Relaxed structures from a DFT study of Cr on Al's site in YAl3N4 (Cm)

They can include metastable forms and reference structures, such as a clean host or a free molecule. Learned potentials proposed many of the starting structures, and made any amorphous part.

A periodic cell (Al53CrN72Y18, charge +1, atomic moments summing to 1.8 μB), relaxed in r2SCAN:
144
Lattice="-6.4205 -3.2708 -10.0826 -5.9223 -11.4476 0.0128 -11.8446 6.5415 0.0256" pbc="T T T"
Y -12.334 -4.904 -10.068
Y -18.253 0.003 -10.054
Y -18.253 -9.792 -10.038
Y -18.252 -6.557 -10.038
N -12.182 -13.083 -8.723
N -12.192 -9.807 -8.727
N -12.191 -6.543 -8.726
N -18.113 -4.92 -8.714
N -12.189 -3.267 -8.722
N -18.112 -1.637 -8.709
N -12.189 0.016 -8.729
N -18.103 1.643 -8.71
N -15.443 -9.809 -8.588
N -21.33 -8.175 -8.589
N -18.013 -8.175 -8.613
N -9.522 -8.175 -8.619
N -15.442 -6.542 -8.586
N -21.365 -4.9 -8.59
N -9.52 -4.904 -8.618
N -15.444 -3.277 -8.599
N -9.521 -1.63 -8.614
N -15.44 -0.004 -8.602
Al -10.484 -9.806 -7.988
Al -22.322 -6.535 -7.961
Al -10.48 -6.54 -7.989
Al -16.419 -4.881 -7.957
Al -10.482 -3.273 -7.984
Al -16.408 -1.634 -7.969
Al -10.495 -0.023 -7.973
Al -16.399 1.632 -7.974
Cr -16.335 -8.175 -7.95
Al -13.638 -9.817 -7.59
Al -19.604 -8.175 -7.558
Al -13.637 -6.534 -7.591
Al -19.606 -4.898 -7.607
Al -7.748 -4.903 -7.632
Al -13.673 -3.267 -7.615
Al -19.599 -1.632 -7.604
Al -7.746 -1.636 -7.629
Al -13.682 -0.003 -7.62
N -13.553 -11.449 -6.626
N -13.568 -8.175 -6.627
N -19.467 -6.537 -6.619
N -7.632 -6.538 -6.645
N -13.553 -4.901 -6.625
N -19.476 -3.271 -6.619
N -7.63 -3.268 -6.645
N -13.548 -1.631 -6.633
N -13.543 1.635 -6.631
N -11.063 -9.81 -6.12
N -16.973 -8.174 -6.116
N -11.063 -6.543 -6.12
N -16.973 -4.898 -6.101
N -11.048 -3.27 -6.114
N -16.971 -1.634 -6.102
N -5.124 -1.635 -6.133
N -11.049 -0.003 -6.116
N -16.969 1.636 -6.107
Al -11.937 -11.452 -5.6
Al -11.939 -8.176 -5.595
Al -17.87 -6.511 -5.581
Al -11.936 -4.902 -5.601
Al -17.866 -3.26 -5.586
Al -6.014 -3.271 -5.622
Al -11.939 -1.641 -5.601
Al -17.862 0.001 -5.595
Al -11.945 1.609 -5.594
Y -9.13 -9.808 -5.033
Y -15.037 -8.176 -4.995
Y -20.969 -6.539 -5.001
Y -9.129 -6.537 -5.034
Y -15.043 -4.902 -5.007
Y -9.12 -3.273 -5.028
Y -15.044 -1.635 -5.016
Y -9.12 -0.006 -5.021
Y -15.048 1.636 -5.014
N -8.983 -11.442 -3.685
N -8.989 -8.17 -3.68
N -14.9 -6.538 -3.658
N -8.988 -4.909 -3.673
N -14.9 -3.268 -3.659
N -8.982 -1.644 -3.671
N -14.901 0.001 -3.669
N -8.98 1.631 -3.679
N -14.901 3.272 -3.67
N -12.244 -8.178 -3.562
N -18.154 -6.538 -3.557
N -6.311 -6.54 -3.576
N -12.238 -4.904 -3.562
N -6.312 -3.274 -3.579
N -12.233 -1.636 -3.564
N -6.315 -0.004 -3.574
N -12.227 1.638 -3.569
N -18.159 -3.264 -3.549
Al -7.278 -8.172 -2.95
Al -7.271 -4.907 -2.956
Al -13.192 -6.538 -2.927
Al -19.122 -4.897 -2.921
Al -13.194 -3.267 -2.928
Al -7.271 -1.641 -2.945
Al -13.196 -0.001 -2.932
Al -7.274 1.629 -2.94
Al -13.196 3.272 -2.933
Al -10.476 -8.181 -2.579
Al -16.39 -6.538 -2.557
Al -10.481 -4.904 -2.584
Al -16.391 -3.266 -2.561
Al -4.543 -3.271 -2.59
Al -10.473 -1.63 -2.576
Al -16.386 -0.001 -2.562
Al -4.544 0 -2.589
Al -10.462 1.637 -2.57
N -10.351 -9.811 -1.59
N -10.364 -6.541 -1.582
N -16.265 -4.903 -1.575
N -4.421 -4.905 -1.603
N -10.361 -3.269 -1.579
N -16.261 -1.635 -1.573
N -4.423 -1.635 -1.604
N -10.345 0.002 -1.588
N -10.338 3.275 -1.589
N -7.847 -8.17 -1.076
N -13.747 -6.538 -1.052
N -7.849 -4.906 -1.083
N -13.746 -3.273 -1.051
N -7.844 -1.641 -1.072
N -13.761 0.001 -1.066
N -1.927 0.005 -1.093
N -7.844 1.631 -1.074
N -13.759 3.273 -1.067
Al -8.737 -9.81 -0.567
Al -8.729 -6.54 -0.607
Al -14.656 -4.905 -0.557
Al -8.728 -3.272 -0.603
Al -2.808 -1.635 -0.58
Al -8.734 -0.002 -0.561
Al -14.649 1.638 -0.554
Al -8.727 3.269 -0.558
Al -14.647 -1.633 -0.548
Y -5.924 -11.444 0.008
Y -5.915 -8.176 0.012
Y -5.918 -4.905 0.007
Y -11.84 -0.002 0.024
Y -5.919 1.64 0.013

A periodic cell (Al53CrN72Y18, charge -1, atomic moments summing to 3.3 μB), relaxed in r2SCAN:
144
Lattice="-6.4205 -3.2708 -10.0826 -5.9223 -11.4476 0.0128 -11.8446 6.5415 0.0256" pbc="T T T"
Y -18.256 -3.281 -10.053
Y -18.202 -9.812 -10.026
Y -18.19 -6.571 -10.006
N -12.2 -13.09 -8.727
N -15.353 -10.014 -8.743
N -12.181 -9.828 -8.737
N -18.155 -8.202 -8.652
N -12.183 -6.55 -8.731
N -15.342 -6.344 -8.731
N -18.114 -4.904 -8.693
N -12.207 -3.286 -8.728
N -18.122 -1.638 -8.708
N -12.205 -0.024 -8.714
N -18.121 1.628 -8.708
N -21.382 -8.178 -8.568
N -9.522 -8.186 -8.607
N -21.367 -4.912 -8.576
N -9.526 -4.923 -8.607
N -15.448 -3.227 -8.609
N -9.534 -1.685 -8.622
N -15.452 0.008 -8.598
Al -10.491 -9.82 -7.995
Al -10.494 -6.553 -7.991
Al -22.338 -6.544 -7.956
Al -16.383 -4.891 -7.991
Al -10.5 -3.293 -7.991
Al -16.411 -1.624 -7.973
Al -10.478 -0.027 -8.009
Al -16.413 1.635 -7.966
Cr -16.321 -8.246 -7.884
Al -13.701 -9.862 -7.674
Al -13.711 -6.508 -7.671
Al -19.615 -8.185 -7.556
Al -19.6 -4.912 -7.592
Al -7.761 -4.916 -7.629
Al -13.69 -3.27 -7.618
Al -7.769 -1.652 -7.64
Al -19.603 -1.641 -7.6
Al -13.684 -0.005 -7.605
N -13.647 -8.19 -6.703
N -13.564 -11.468 -6.64
N -19.506 -6.525 -6.587
N -7.641 -6.548 -6.639
N -13.565 -4.904 -6.626
N -19.48 -3.27 -6.61
N -7.637 -3.281 -6.648
N -13.562 -1.645 -6.623
N -13.591 1.61 -6.596
N -11.086 -9.808 -6.133
N -11.087 -6.557 -6.128
N -16.974 -4.903 -6.101
N -11.064 -3.282 -6.122
N -16.976 -1.634 -6.101
N -5.143 -1.637 -6.131
N -11.069 -0.008 -6.121
N -16.99 1.632 -6.102
N -17.086 -8.172 -5.908
Al -11.959 -11.45 -5.616
Al -11.997 -8.182 -5.645
Al -17.89 -6.53 -5.551
Al -6.027 -6.547 -5.613
Al -11.957 -4.912 -5.605
Al -17.862 -3.276 -5.591
Al -6.029 -3.273 -5.62
Al -11.947 -1.641 -5.603
Al -11.972 1.628 -5.568
Y -9.155 -9.825 -5.048
Y -15.094 -8.161 -5.008
Y -9.156 -6.546 -5.044
Y -15.052 -4.907 -5.006
Y -9.137 -3.267 -5.041
Y -15.05 -1.646 -5.006
Y -3.229 -1.639 -5.022
Y -9.143 0.019 -5.048
Y -15.077 1.625 -4.989
N -8.991 -11.441 -3.676
N -8.986 -8.189 -3.713
N -8.978 -4.909 -3.705
N -8.991 -1.622 -3.711
N -14.91 -0.016 -3.652
N -8.995 1.642 -3.682
N -14.909 3.267 -3.652
N -12.249 -8.178 -3.584
N -6.308 -6.55 -3.577
N -14.902 -6.534 -3.647
N -12.232 -4.909 -3.562
N -14.892 -3.275 -3.648
N -6.312 -3.268 -3.584
N -12.238 -1.638 -3.557
N -6.315 0.01 -3.594
N -18.175 -6.521 -3.493
N -18.147 -3.282 -3.549
N -12.257 1.614 -3.509
Al -7.277 -8.197 -2.974
Al -7.278 -4.91 -2.956
Al -7.281 -1.618 -2.975
Al -7.287 1.645 -2.955
Al -13.191 -6.54 -2.92
Al -19.133 -4.905 -2.906
Al -13.183 -3.275 -2.909
Al -13.206 -0.011 -2.91
Al -13.204 3.268 -2.914
Al -10.471 -8.18 -2.597
Al -10.455 -4.906 -2.583
Al -4.552 -3.273 -2.577
Al -10.464 -1.633 -2.582
Al -4.556 0.002 -2.588
Al -10.476 1.636 -2.568
Al -16.391 -6.535 -2.546
Al -16.38 -3.279 -2.549
Al -16.392 -0.015 -2.546
N -10.353 -9.81 -1.599
N -10.335 -6.549 -1.623
N -16.241 -4.904 -1.553
N -4.429 -4.913 -1.594
N -10.334 -3.269 -1.612
N -16.256 -1.649 -1.558
N -4.432 -1.634 -1.595
N -10.344 0 -1.588
N -10.337 3.276 -1.579
N -7.831 -8.215 -1.135
N -7.841 -4.908 -1.104
N -7.833 -1.6 -1.138
N -1.928 -0.008 -1.079
N -7.843 1.647 -1.085
N -13.729 -6.541 -1.039
N -13.721 -3.274 -1.029
N -13.772 -0.009 -1.042
N -13.777 3.265 -1.046
Al -8.736 -9.82 -0.572
Al -8.715 -6.578 -0.597
Al -2.814 -4.914 -0.563
Al -8.714 -3.239 -0.583
Al -2.818 -1.64 -0.565
Al -8.728 0.01 -0.575
Al -8.718 3.282 -0.555
Al -14.623 -4.907 -0.522
Al -14.64 -1.651 -0.526
Y -5.938 -8.188 0.001
Y -5.937 -4.916 0.013
Y -5.949 -1.646 0.006
Y -5.922 1.625 0.008
Y -11.84 3.264 0.025
Y -11.837 6.535 0.024

A periodic cell (Al53CrN72Y18, charge -2, atomic moments summing to 3.8 μB), relaxed in r2SCAN:
144
Lattice="-6.4205 -3.2708 -10.0826 -5.9223 -11.4476 0.0128 -11.8446 6.5415 0.0256" pbc="T T T"
Y -12.346 -8.179 -10.054
Y -18.187 -9.798 -10.04
Y -24.142 -8.176 -10.042
Y -18.176 -6.556 -10.026
N -12.216 -13.074 -8.724
N -15.308 -10.052 -8.743
N -12.164 -9.815 -8.722
N -18.358 -8.182 -8.743
N -12.16 -6.538 -8.725
N -15.307 -6.311 -8.744
N -18.114 -4.891 -8.688
N -12.208 -3.276 -8.733
N -18.117 -1.634 -8.717
N -12.211 -0.015 -8.712
N -18.134 1.626 -8.714
N -21.45 -8.172 -8.565
N -9.509 -8.182 -8.605
N -21.368 -4.911 -8.576
N -9.521 -4.916 -8.603
N -15.447 -3.218 -8.616
N -9.537 -1.686 -8.612
N -15.461 0.014 -8.607
Al -10.513 -13.075 -7.975
Al -10.478 -9.816 -7.983
Cr -16.403 -8.202 -7.976
Al -10.478 -6.546 -7.981
Al -16.378 -4.898 -7.995
Al -10.503 -3.286 -7.995
Al -16.407 -1.62 -7.982
Al -10.478 -0.009 -8.014
Al -16.43 1.637 -7.966
Al -13.703 -9.828 -7.661
Al -13.699 -6.524 -7.663
Al -19.691 -8.175 -7.563
Al -19.6 -4.915 -7.596
Al -7.763 -4.909 -7.631
Al -13.69 -3.27 -7.621
Al -19.594 -1.639 -7.604
Al -7.778 -1.637 -7.633
Al -13.692 0.008 -7.611
N -13.516 -8.176 -6.674
N -13.555 -11.454 -6.627
N -19.538 -6.512 -6.573
N -7.63 -6.546 -6.645
N -13.552 -4.9 -6.625
N -19.467 -3.264 -6.618
N -7.638 -3.276 -6.646
N -13.568 -1.641 -6.63
N -13.63 1.611 -6.59
N -11.038 -9.819 -6.116
N -11.039 -6.536 -6.115
N -16.971 -4.907 -6.1
N -11.065 -3.273 -6.126
N -16.971 -1.63 -6.107
N -5.152 -1.634 -6.126
N -11.083 -0.001 -6.122
N -16.998 1.633 -6.101
N -17.14 -8.177 -5.893
Al -11.952 -11.438 -5.609
Al -11.943 -8.178 -5.621
Al -17.906 -6.538 -5.557
Al -6.023 -6.548 -5.616
Al -11.945 -4.91 -5.605
Al -17.851 -3.28 -5.598
Al -6.033 -3.269 -5.619
Al -11.95 -1.633 -5.612
Al -11.997 1.636 -5.576
Y -15.11 -8.165 -5.124
Y -9.153 0.034 -5.059
Y -9.117 -9.835 -5.037
Y -9.122 -6.551 -5.032
Y -15.045 -4.913 -5.014
Y -9.142 -3.256 -5.045
Y -15.046 -1.649 -5.007
Y -3.245 -1.636 -5.004
Y -15.093 1.624 -4.971
N -8.982 -11.445 -3.65
N -8.966 -8.198 -3.709
N -14.894 -6.569 -3.691
N -8.956 -4.898 -3.713
N -14.888 -3.279 -3.657
N -8.979 -1.607 -3.727
N -8.989 1.674 -3.717
N -12.209 -8.18 -3.571
N -6.3 -6.55 -3.579
N -12.227 -4.911 -3.569
N -18.14 -3.283 -3.551
N -6.299 -3.262 -3.582
N -12.237 -1.635 -3.564
N -14.909 -0.025 -3.644
N -6.303 0.019 -3.589
N -14.906 3.268 -3.64
N -18.176 -6.516 -3.481
N -12.268 1.609 -3.5
Al -7.263 -8.201 -2.963
Al -7.265 -4.903 -2.95
Al -7.274 -1.607 -2.981
Al -7.287 1.663 -2.972
Al -13.19 -6.559 -2.939
Al -19.12 -4.91 -2.89
Al -13.178 -3.275 -2.914
Al -13.203 -0.01 -2.906
Al -13.197 3.27 -2.914
Al -10.448 -8.177 -2.589
Al -16.372 -6.544 -2.569
Al -10.441 -4.906 -2.592
Al -4.545 -3.269 -2.562
Al -10.453 -1.626 -2.596
Al -4.553 0.01 -2.572
Al -10.467 1.651 -2.595
Al -16.368 -3.286 -2.548
Al -16.388 -0.02 -2.538
N -10.336 -9.807 -1.584
N -10.308 -6.541 -1.641
N -16.214 -4.914 -1.565
N -4.423 -4.915 -1.588
N -10.315 -3.263 -1.646
N -16.258 -1.655 -1.553
N -4.428 -1.629 -1.579
N -10.336 0.01 -1.607
N -10.333 3.276 -1.587
N -7.83 -1.595 -1.154
N -7.821 -8.215 -1.135
N -13.727 -6.553 -1.063
N -7.819 -4.904 -1.104
N -1.907 -0.006 -1.06
N -7.841 1.649 -1.099
N -13.722 -3.259 -1.044
N -13.768 -0.009 -1.036
N -13.777 3.267 -1.042
Al -8.722 -9.817 -0.559
Al -8.71 -6.567 -0.581
Al -2.807 -4.914 -0.556
Al -8.712 -3.242 -0.585
Al -2.81 -1.634 -0.552
Al -8.723 0.013 -0.588
Al -8.714 3.284 -0.568
Al -14.587 -4.908 -0.514
Al -14.639 -1.652 -0.521
Y -5.941 -8.167 0.014
Y -5.962 -1.639 0.011
Y -11.822 -0.01 0.023
Y -5.922 1.638 0.004
Y -11.832 3.266 0.015

A periodic cell (Al53CrN72Y18, atomic moments summing to 2.6 μB), relaxed in r2SCAN:
144
Lattice="-6.4205 -3.2708 -10.0826 -5.9223 -11.4476 0.0128 -11.8446 6.5415 0.0256" pbc="T T T"
Y -18.259 -3.283 -10.05
Y -12.34 -1.623 -10.067
Y -18.257 -0.003 -10.053
Y -18.261 3.271 -10.056
Y -18.226 -9.785 -10.021
Y -18.224 -6.566 -10.019
N -12.193 -13.084 -8.721
N -15.395 -9.874 -8.678
N -12.185 -9.81 -8.727
N -15.393 -6.479 -8.675
N -12.184 -6.54 -8.726
N -18.114 -4.919 -8.698
N -12.196 -3.266 -8.725
N -18.115 -1.641 -8.708
N -12.196 0.014 -8.715
N -18.112 1.635 -8.707
N -21.356 -8.176 -8.572
N -18.086 -8.176 -8.602
N -9.52 -8.177 -8.61
N -21.368 -4.905 -8.579
N -9.524 -4.907 -8.611
N -15.446 -3.265 -8.603
N -9.528 -1.641 -8.617
N -15.447 -0.002 -8.597
Al -10.486 -9.809 -7.99
Al -22.331 -6.538 -7.955
Al -10.485 -6.544 -7.989
Al -16.401 -4.899 -7.972
Al -10.49 -3.274 -7.988
Al -16.41 -1.635 -7.97
Al -10.482 -0.007 -7.989
Al -16.406 1.633 -7.967
Cr -16.327 -8.176 -7.915
Al -13.675 -9.829 -7.636
Al -13.672 -6.522 -7.633
Al -19.606 -4.907 -7.592
Al -7.755 -4.908 -7.628
Al -13.679 -3.264 -7.616
Al -19.6 -1.637 -7.602
Al -7.759 -1.639 -7.63
Al -13.686 0.004 -7.606
Al -19.612 -8.175 -7.54
N -13.615 -8.176 -6.654
N -13.565 -11.45 -6.634
N -19.501 -6.525 -6.587
N -7.639 -6.544 -6.641
N -13.562 -4.9 -6.629
N -19.478 -3.269 -6.614
N -7.638 -3.273 -6.644
N -13.555 -1.633 -6.628
N -13.581 1.622 -6.6
N -11.075 -9.808 -6.125
N -11.076 -6.547 -6.124
N -16.975 -4.911 -6.096
N -11.058 -3.272 -6.119
N -16.974 -1.636 -6.101
N -5.142 -1.634 -6.13
N -11.061 0.008 -6.114
N -16.986 1.633 -6.104
N -17.061 -8.175 -5.998
Al -11.953 -11.447 -5.609
Al -11.971 -8.178 -5.615
Al -6.025 -6.545 -5.615
Al -11.948 -4.905 -5.604
Al -17.865 -3.272 -5.588
Al -6.026 -3.272 -5.621
Al -11.943 -1.636 -5.602
Al -11.974 1.625 -5.561
Al -17.894 -6.527 -5.548
Y -9.142 -9.812 -5.038
Y -15.081 -8.171 -4.995
Y -9.144 -6.544 -5.038
Y -15.048 -4.906 -5.005
Y -9.131 -3.271 -5.032
Y -15.046 -1.643 -5.01
Y -3.23 -1.632 -5.019
Y -9.134 0.005 -5.03
Y -15.075 1.629 -4.99
N -8.989 -11.433 -3.675
N -8.987 -8.178 -3.691
N -8.985 -4.911 -3.69
N -14.898 -3.275 -3.653
N -8.987 -1.634 -3.688
N -14.906 -0.015 -3.656
N -8.99 1.637 -3.676
N -14.905 3.271 -3.655
N -12.246 -8.177 -3.568
N -14.903 -6.539 -3.648
N -6.31 -6.547 -3.575
N -12.236 -4.907 -3.561
N -6.313 -3.27 -3.58
N -12.238 -1.637 -3.558
N -6.317 0.004 -3.582
N -18.168 -6.527 -3.514
N -18.153 -3.273 -3.547
N -12.247 1.623 -3.527
Al -7.277 -8.183 -2.956
Al -7.275 -4.91 -2.955
Al -7.276 -1.63 -2.956
Al -13.192 -6.541 -2.918
Al -19.13 -4.899 -2.909
Al -13.19 -3.273 -2.915
Al -13.203 -0.007 -2.915
Al -7.281 1.637 -2.944
Al -13.201 3.271 -2.916
Al -10.473 -8.177 -2.582
Al -10.467 -4.906 -2.579
Al -16.387 -3.272 -2.552
Al -4.548 -3.271 -2.58
Al -10.469 -1.633 -2.575
Al -16.39 -0.01 -2.551
Al -4.552 0.007 -2.585
Al -10.471 1.635 -2.561
Al -16.393 -6.533 -2.545
N -10.354 -9.807 -1.588
N -10.352 -6.544 -1.593
N -16.252 -4.902 -1.558
N -4.424 -4.91 -1.598
N -10.35 -3.27 -1.591
N -16.258 -1.643 -1.562
N -4.428 -1.631 -1.601
N -10.345 -0.002 -1.583
N -10.336 3.276 -1.58
N -7.838 -8.191 -1.101
N -7.842 -4.907 -1.097
N -7.837 -1.623 -1.101
N -1.927 0.001 -1.082
N -7.843 1.639 -1.075
N -13.769 3.271 -1.05
N -13.736 -6.538 -1.039
N -13.734 -3.274 -1.036
N -13.766 -0.005 -1.05
Al -8.736 -9.812 -0.567
Al -8.721 -6.554 -0.587
Al -2.81 -4.909 -0.568
Al -8.719 -3.261 -0.585
Al -2.814 -1.635 -0.571
Al -8.729 0.001 -0.566
Al -8.723 3.276 -0.552
Al -14.64 -4.905 -0.534
Al -14.644 -1.641 -0.532
Y -5.921 -8.18 0.011
Y -5.925 -4.905 0.01
Y -5.924 -1.63 0.009

A periodic cell (Al53CrN72Y18, charge +2, atomic moments summing to 0.9 μB), relaxed in r2SCAN:
144
Lattice="-6.4205 -3.2708 -10.0826 -5.9223 -11.4476 0.0128 -11.8446 6.5415 0.0256" pbc="T T T"
Y -12.329 -4.907 -10.067
Y -18.253 -9.795 -10.036
Y -18.254 -6.555 -10.037
N -12.183 -13.08 -8.73
N -12.195 -9.804 -8.725
N -12.196 -6.548 -8.721
N -18.108 -4.92 -8.72
N -12.188 -3.266 -8.722
N -18.108 -1.638 -8.713
N -12.185 0.016 -8.734
N -18.104 1.642 -8.716
N -15.479 -9.739 -8.552
N -21.328 -8.174 -8.588
N -17.988 -8.175 -8.579
N -9.522 -8.175 -8.618
N -15.478 -6.611 -8.553
N -21.36 -4.902 -8.586
N -9.522 -4.904 -8.621
N -15.443 -3.286 -8.595
N -9.521 -1.618 -8.613
N -15.434 -0.001 -8.598
Al -10.481 -9.803 -7.987
Al -22.331 -6.528 -7.962
Al -10.479 -6.542 -7.988
Al -10.482 -3.274 -7.984
Al -16.409 -1.633 -7.968
Al -10.505 -0.039 -7.957
Al -16.409 1.628 -7.973
Cr -16.364 -8.176 -7.938
Al -16.429 -4.864 -7.942
Al -13.605 -9.806 -7.554
Al -19.648 -8.176 -7.56
Al -13.608 -6.545 -7.554
Al -19.604 -4.894 -7.615
Al -7.749 -4.904 -7.635
Al -13.669 -3.269 -7.614
Al -19.596 -1.632 -7.608
Al -7.743 -1.636 -7.63
Al -13.68 -0.009 -7.626
N -7.625 -3.268 -6.65
N -13.548 -11.451 -6.626
N -13.555 -8.175 -6.591
N -19.442 -6.55 -6.628
N -7.627 -6.539 -6.65
N -13.552 -4.901 -6.622
N -19.47 -3.275 -6.621
N -13.546 -1.629 -6.632
N -13.519 1.647 -6.64
N -16.946 -8.174 -6.186
N -11.063 -9.808 -6.118
N -11.062 -6.542 -6.117
N -16.966 -4.889 -6.094
N -11.046 -3.272 -6.114
N -16.971 -1.632 -6.103
N -5.12 -1.634 -6.133
N -11.044 -0.014 -6.109
N -16.965 1.637 -6.109
Al -11.931 -11.453 -5.593
Al -11.926 -8.175 -5.57
Al -17.868 -6.477 -5.569
Al -11.932 -4.9 -5.596
Al -17.865 -3.25 -5.58
Al -6.012 -3.27 -5.623
Al -11.94 -1.652 -5.592
Al -17.86 0.004 -5.596
Al -11.944 1.575 -5.58
Y -9.128 -9.805 -5.034
Y -15.036 -8.176 -4.979
Y -20.964 -6.538 -5.007
Y -9.124 -6.538 -5.037
Y -15.033 -4.895 -4.994
Y -9.114 -3.277 -5.03
Y -15.045 -1.633 -5.013
Y -9.108 -0.015 -5.013
Y -15.044 1.636 -5.02
N -8.982 -11.446 -3.691
N -8.99 -8.17 -3.68
N -14.896 -6.539 -3.654
N -8.993 -4.91 -3.672
N -14.899 -3.26 -3.653
N -8.983 -1.649 -3.666
N -14.901 0.007 -3.672
N -8.977 1.63 -3.677
N -14.902 3.273 -3.679
N -12.242 -8.179 -3.555
N -18.144 -6.542 -3.571
N -6.313 -6.541 -3.578
N -12.243 -4.903 -3.562
N -6.313 -3.274 -3.581
N -12.235 -1.633 -3.561
N -6.315 -0.006 -3.573
N -12.22 1.643 -3.584
N -18.158 -3.264 -3.546
Al -7.277 -8.17 -2.954
Al -7.268 -4.908 -2.968
Al -13.188 -6.54 -2.921
Al -19.125 -4.893 -2.922
Al -13.194 -3.263 -2.923
Al -7.269 -1.643 -2.946
Al -13.2 -0.002 -2.932
Al -7.271 1.625 -2.937
Al -13.199 3.273 -2.937
Al -10.479 -8.187 -2.581
Al -16.383 -6.538 -2.552
Al -10.495 -4.906 -2.595
Al -16.391 -3.261 -2.558
Al -4.543 -3.271 -2.595
Al -10.48 -1.63 -2.58
Al -16.387 0.004 -2.563
Al -4.543 -0.004 -2.591
Al -10.456 1.634 -2.565
N -10.35 -9.815 -1.594
N -10.381 -6.542 -1.586
N -16.264 -4.903 -1.573
N -4.421 -4.902 -1.607
N -10.378 -3.273 -1.583
N -16.264 -1.63 -1.571
N -4.424 -1.638 -1.608
N -10.347 -0.002 -1.589
N -10.34 3.273 -1.588
N -7.856 -8.163 -1.075
N -7.851 -4.906 -1.091
N -7.848 -1.648 -1.065
N -13.762 0.005 -1.068
N -1.926 0.007 -1.097
N -7.845 1.629 -1.072
N -13.759 3.274 -1.074
N -13.743 -6.538 -1.046
N -13.743 -3.271 -1.046
Al -8.736 -6.53 -0.651
Al -8.738 -9.809 -0.569
Al -14.654 -4.903 -0.561
Al -8.734 -3.279 -0.646
Al -2.809 -1.634 -0.584
Al -8.735 -0.005 -0.56
Al -14.652 1.641 -0.556
Al -8.727 3.268 -0.558
Al -14.649 -1.629 -0.55
Y -5.927 -11.446 0.006
Y -5.921 -8.172 0.008
Y -5.916 -4.903 0.001
Y -11.842 0.004 0.02
Y -5.917 1.635 0.007
Y -11.841 3.274 0.026

A periodic cell (Al26CrN36Y9, charge -1, atomic moments summing to 3.2 μB), relaxed in r2SCAN:
72
Lattice="0 -9.8123 0 9.1326 0 5.0285 -8.6343 -4.9061 5.0669" pbc="T T T"
Y 0.001 -6.539 0.006
Y 0.003 -3.26 0.003
N 0.126 -8.193 1.321
N 0.155 -4.897 1.347
N 0.123 -1.605 1.32
Al 1.828 -8.188 2.074
Al 1.856 -4.896 2.094
Al 1.825 -1.61 2.075
Al 4.514 -9.813 2.513
Al -1.341 -8.172 2.456
Al -1.327 -4.899 2.456
Al -1.339 -1.622 2.459
N -1.199 -6.531 3.431
N 4.708 -4.903 3.436
N -1.205 -3.264 3.437
N -1.229 -9.801 3.457
N 4.65 -8.152 3.481
N 4.65 -1.658 3.483
N 1.275 -8.185 3.924
N 1.27 -1.613 3.924
N -4.613 -13.075 4.009
N -4.632 -9.806 3.998
N -4.61 -6.538 4.006
N 1.307 -4.898 3.957
N 7.068 -9.801 4.099
Al -5.51 -11.447 4.511
Al 0.391 -9.804 4.458
Al -5.51 -8.165 4.508
Al 6.271 -8.168 4.511
Al 0.411 -6.543 4.467
Al -5.506 -4.904 4.522
Al 6.323 -4.898 4.463
Al 0.409 -3.257 4.471
Al 6.27 -1.628 4.512
Y 3.155 -11.454 5.082
Y -2.708 -9.819 5.085
Y 3.159 -8.164 5.081
Y -2.671 -6.518 5.087
Y 3.23 -4.899 5.063
Y -2.677 -3.307 5.097
N -2.57 -11.465 6.424
N 3.358 -9.809 6.409
N -2.571 -8.174 6.422
N 0.205 -6.665 6.444
N 3.388 -6.527 6.411
N 3.387 -3.275 6.414
N 0.22 -12.95 6.457
N -5.827 -11.444 6.537
N 0.111 -9.81 6.525
N -5.827 -8.164 6.535
N -5.844 -4.9 6.549
N -2.692 -4.924 6.463
N 6.039 -4.896 6.514
N 6.01 -8.156 6.556
N 6.013 -1.641 6.559
Al -0.846 -11.442 7.147
Al -0.848 -8.179 7.143
Cr -0.832 -4.909 7.095
Al 5.061 -9.805 7.154
Al 5.077 -6.531 7.166
Al 5.075 -3.266 7.167
Al -4.061 -11.453 7.531
Al 1.883 -9.807 7.525
Al -4.06 -8.168 7.527
Al 1.887 -6.536 7.499
Al 1.89 -3.264 7.506
N 2.016 -11.441 8.51
N 2.014 -8.169 8.503
N 2.041 -4.903 8.491
N -1.436 -11.448 9.027
N -1.435 -8.158 9.024
Y 0.44 -4.895 10.018

A periodic cell (Al26CrN36Y9, charge +3), relaxed in HSE06:
72
Lattice="0 -9.8123 0 9.1326 0 5.0285 -8.6343 -4.9061 5.0669" pbc="T T T"
N 0.168 -8.185 1.331
N 0.168 -1.632 1.331
N 0.174 -4.909 1.364
Al 1.998 -4.907 1.923
Al 1.936 -8.231 1.987
Al 1.936 -1.582 1.987
Al -1.473 -4.908 2.295
Al -1.412 -8.227 2.362
Al -1.412 -1.589 2.361
Al 4.574 -9.813 2.535
N -1.299 -6.543 3.284
N -1.299 -3.274 3.282
N -1.249 -9.815 3.398
N 4.687 -8.172 3.448
N 4.661 -4.907 3.417
N 4.686 -1.641 3.448
Al 0.474 -6.536 3.667
Al 0.476 -3.275 3.663
N 1.301 -8.181 3.846
N 1.351 -4.905 3.767
N 1.301 -1.628 3.844
N -4.594 -9.813 3.963
N 7.106 -9.814 4.003
N -4.524 -6.55 4.003
N 7.165 -6.509 4.023
N -4.524 -3.263 4.004
N 7.165 -3.305 4.023
Al 0.379 -9.812 4.373
Al -5.458 -11.446 4.481
Al -5.459 -8.18 4.482
Al 6.248 -8.1 4.522
Al -5.395 -4.907 4.538
Al 6.247 -4.907 4.492
Al 6.247 -1.714 4.522
Y -2.687 -9.812 5.061
Y 3.161 -8.155 5.061
Y -2.586 -6.519 5.065
Y 3.166 -4.911 5.056
Y -2.585 -3.29 5.064
Y 3.16 -1.665 5.061
N -2.542 -11.476 6.394
N 3.323 -9.816 6.361
N -2.543 -8.146 6.394
N 3.315 -6.529 6.423
N 3.315 -3.291 6.422
N -5.774 -11.473 6.479
N -5.774 -8.153 6.479
N 5.976 -8.186 6.474
N -5.697 -4.907 6.516
N 5.937 -4.907 6.463
N 5.976 -1.628 6.473
N 0.092 -9.812 6.56
N -2.396 -4.904 6.561
N -0.013 -13.258 7.14
Al 5.019 -9.814 7.12
Al 5.042 -6.544 7.143
N -0.017 -6.368 7.143
Al 5.042 -3.271 7.143
Al -0.924 -11.402 7.267
Al -0.924 -8.223 7.267
Cr -0.897 -4.906 7.39
Al -4.04 -11.454 7.505
Al 1.896 -9.815 7.524
Al -4.04 -8.172 7.506
Al 1.99 -6.507 7.681
Al 1.988 -3.311 7.679
N 2.046 -11.441 8.525
N 2.045 -8.189 8.526
N 2.135 -4.909 8.653
Y 0.514 -11.443 10.084
Y 0.513 -8.186 10.084
Y 0.5 -4.908 10.072
